Relaxed structures: R-3m Sb(0001) on Fm-3m MgO(100)

5 cells of Sb(0001) on 9 of MgO(100), with [1-210] along [001]; the film is strained by +0.4% and −3.4% in the plane and +1.9% along its normal. The learned potential PET-MAD placed the film on the substrate, for up to three pairs of terminations. DFT then relaxed up to 6 Å on each side of the interface, with the rest of the substrate held and the rest of the film rigid, and the same atoms of each slab alone.

The interface (Mg81O81Sb40), relaxed in r2SCAN+rVV10:
202
Lattice="2.9591 2.9591 0 -14.7953 11.8363 0 0 0 48" pbc="T T F"
O -1.482 1.479 7.416
O 1.477 1.479 7.416
Mg -2.962 2.959 7.432
Mg -0.003 2.959 7.432
Mg 2.956 2.959 7.432
O -4.441 4.438 7.416
O -1.482 4.438 7.416
Mg -5.921 5.918 7.432
Mg -2.962 5.918 7.432
O -7.4 7.398 7.416
O -4.441 7.397 7.416
Mg -8.88 8.877 7.432
Mg -5.921 8.877 7.432
O -10.359 10.357 7.416
O -7.4 10.357 7.416
Mg -11.839 11.836 7.432
Mg -8.88 11.836 7.432
O -10.359 13.316 7.416
Mg -1.482 1.479 9.521
Mg 1.477 1.479 9.521
O -2.962 2.958 9.539
O -0.003 2.958 9.539
O 2.956 2.958 9.539
Mg -4.441 4.439 9.521
Mg -1.482 4.439 9.521
O -5.921 5.918 9.539
O -2.962 5.918 9.539
Mg -7.4 7.397 9.521
Mg -4.441 7.397 9.521
O -8.88 8.877 9.539
O -5.921 8.877 9.539
Mg -10.359 10.357 9.521
Mg -7.4 10.357 9.521
O -11.839 11.836 9.539
O -8.88 11.836 9.539
Mg -10.359 13.316 9.521
O -1.481 1.479 11.633
O 1.478 1.479 11.633
Mg -2.961 2.959 11.615
Mg -0.002 2.959 11.615
Mg 2.957 2.959 11.615
O -4.44 4.438 11.633
O -1.481 4.438 11.633
Mg -5.92 5.918 11.615
Mg -2.961 5.918 11.615
O -7.399 7.397 11.633
O -4.44 7.397 11.633
Mg -8.879 8.877 11.615
Mg -5.92 8.877 11.615
O -10.358 10.356 11.633
O -7.399 10.356 11.633
Mg -11.838 11.836 11.615
Mg -8.879 11.836 11.615
O -10.358 13.315 11.633
O 0 0 13.715
Mg -1.479 1.48 13.715
Mg 1.48 1.479 13.715
O -2.959 2.959 13.715
O 0 2.959 13.715
Mg -4.439 4.439 13.715
Mg -1.479 4.439 13.715
O -5.918 5.918 13.715
O -2.959 5.918 13.715
Mg -7.398 7.398 13.715
Mg -4.439 7.398 13.715
O -8.877 8.877 13.715
O -5.918 8.877 13.715
Mg -10.357 10.357 13.715
Mg -7.398 10.357 13.715
O -11.836 11.836 13.715
O -8.877 11.836 13.715
Mg -10.357 13.316 13.715
Mg 0 0 15.808
O -1.479 1.48 15.808
O 1.48 1.479 15.808
Mg -2.959 2.959 15.808
Mg 0 2.959 15.808
O -4.439 4.439 15.808
O -1.479 4.439 15.808
Mg -5.918 5.918 15.808
Mg -2.959 5.918 15.808
O -7.398 7.398 15.808
O -4.439 7.398 15.808
Mg -8.877 8.877 15.808
Mg -5.918 8.877 15.808
O -10.357 10.357 15.808
O -7.398 10.357 15.808
Mg -11.836 11.836 15.808
Mg -8.877 11.836 15.808
O -10.357 13.316 15.808
O 0 0 17.9
Mg -1.479 1.48 17.9
Mg 1.48 1.479 17.9
O -2.959 2.959 17.9
O 0 2.959 17.9
Mg -4.439 4.439 17.9
Mg -1.479 4.439 17.9
O -5.918 5.918 17.9
O -2.959 5.918 17.9
Mg -7.398 7.398 17.9
Mg -4.439 7.398 17.9
O -8.877 8.877 17.9
O -5.918 8.877 17.9
Mg -10.357 10.357 17.9
Mg -7.398 10.357 17.9
O -11.836 11.836 17.9
O -8.877 11.836 17.9
Mg -10.357 13.316 17.9
Mg 0.001 0 20.001
O -1.479 1.48 19.999
O 1.48 1.48 20
Mg -2.959 2.959 20.001
Mg 0.001 2.96 20.001
O -4.439 4.438 20
O -1.48 4.439 20
Mg -5.918 5.918 20.001
Mg -2.96 5.918 20.002
O -7.397 7.398 20
O -4.439 7.397 20
Mg -8.877 8.878 20.001
Mg -5.917 8.878 20.001
O -10.357 10.357 20
O -7.397 10.357 20
Mg -11.837 11.836 20.002
Mg -8.878 11.836 20.002
O -10.357 13.315 20
O 0.001 0 22.098
Mg -1.477 1.481 22.102
Mg 1.48 1.48 22.105
O -2.959 2.959 22.098
O 0.002 2.962 22.097
Mg -4.441 4.437 22.105
Mg -1.48 4.439 22.106
O -5.919 5.918 22.099
O -2.961 5.916 22.1
Mg -7.396 7.4 22.103
Mg -4.438 7.396 22.106
O -8.877 8.879 22.098
O -5.915 8.878 22.097
Mg -10.359 10.357 22.107
Mg -7.396 10.357 22.105
O -11.839 11.835 22.1
O -8.878 11.834 22.1
Mg -10.358 13.313 22.106
Mg 0.001 0.001 24.187
O -1.471 1.485 24.21
O 1.478 1.485 24.222
Mg -2.959 2.959 24.187
Mg 0.003 2.963 24.193
O -4.445 4.432 24.215
O -1.479 4.438 24.224
Mg -5.919 5.917 24.189
Mg -2.962 5.915 24.202
O -7.393 7.406 24.212
O -4.441 7.396 24.227
Mg -8.876 8.88 24.188
Mg -5.915 8.88 24.193
O -10.363 10.353 24.222
O -7.39 10.358 24.221
Mg -11.84 11.834 24.198
Mg -8.879 11.833 24.197
O -10.362 13.309 24.22
Sb 0.582 3.972 27.481
Sb -3.522 5.19 27.483
Sb -7.686 6.346 27.478
Sb -8.871 10.501 27.484
Sb -12.981 11.692 27.477
Sb -1.793 3.403 29.028
Sb -2.948 7.57 29.024
Sb -7.112 8.733 29.02
Sb -11.244 9.925 29.03
Sb -12.418 14.076 29.013
Sb -0.07 1.712 31.397
Sb -1.261 5.85 31.397
Sb -5.398 7.038 31.398
Sb -9.542 8.219 31.397
Sb -10.727 12.36 31.397
Sb 0.496 4.099 32.934
Sb -3.647 5.282 32.934
Sb -7.79 6.466 32.934
Sb -8.973 10.609 32.934
Sb -13.116 11.793 32.934
Sb 2.282 2.314 35.234
Sb -1.861 3.498 35.234
Sb -3.044 7.641 35.234
Sb -7.187 8.825 35.234
Sb -11.33 10.008 35.234
Sb -0.105 1.743 36.754
Sb -1.289 5.885 36.754
Sb -5.431 7.069 36.754
Sb -9.574 8.253 36.754
Sb -10.758 12.395 36.754
Sb 0.442 4.152 39.12
Sb -3.701 5.336 39.12
Sb -7.844 6.519 39.12
Sb -9.027 10.662 39.12
Sb -13.17 11.845 39.12
Sb 2.197 2.397 40.652
Sb -1.946 3.58 40.652
Sb -3.13 7.723 40.652
Sb -7.272 8.906 40.652
Sb -11.415 10.09 40.652

The strained slab of R-3m Sb(0001) alone (Sb40), relaxed in r2SCAN+rVV10:
40
Lattice="2.9591 2.9591 0 -14.7953 11.8363 0 0 0 26.88" pbc="T T F"
Sb 0.609 3.989 6.84
Sb -3.532 5.171 6.839
Sb -7.675 6.355 6.842
Sb -8.86 10.499 6.842
Sb -13.003 11.684 6.841
Sb -1.774 3.415 8.382
Sb -2.956 7.557 8.381
Sb -7.1 8.741 8.382
Sb -11.244 9.926 8.382
Sb -12.427 14.069 8.382
Sb -0.058 1.696 10.758
Sb -1.241 5.838 10.758
Sb -5.384 7.022 10.757
Sb -9.527 8.206 10.758
Sb -10.711 12.348 10.758
Sb 0.511 4.085 12.292
Sb -3.632 5.269 12.292
Sb -7.774 6.452 12.292
Sb -8.958 10.595 12.292
Sb -13.101 11.779 12.292
Sb 2.297 2.301 14.592
Sb -1.845 3.484 14.592
Sb -3.029 7.627 14.592
Sb -7.172 8.811 14.592
Sb -11.314 9.994 14.592
Sb -0.09 1.729 16.112
Sb -1.273 5.872 16.112
Sb -5.416 7.055 16.112
Sb -9.559 8.239 16.112
Sb -10.742 12.382 16.112
Sb 0.457 4.138 18.478
Sb -3.686 5.322 18.478
Sb -7.828 6.505 18.478
Sb -9.012 10.648 18.478
Sb -13.155 11.832 18.478
Sb 2.212 2.383 20.01
Sb -1.931 3.566 20.01
Sb -3.114 7.709 20.01
Sb -7.257 8.893 20.01
Sb -11.4 10.076 20.01
